Relaxed crystal structures

CeCuGe (P63/mmc), relaxed in PBE:
{"group": "P6_3/mmc", "cell": {"a": 4.263, "c": 7.892}, "sites": [["Ce", "2a", 0, 0, 0], ["Cu", "2c", "1/3", "2/3", 0.25], ["Ge", "2d", "1/3", "2/3", 0.75]]}
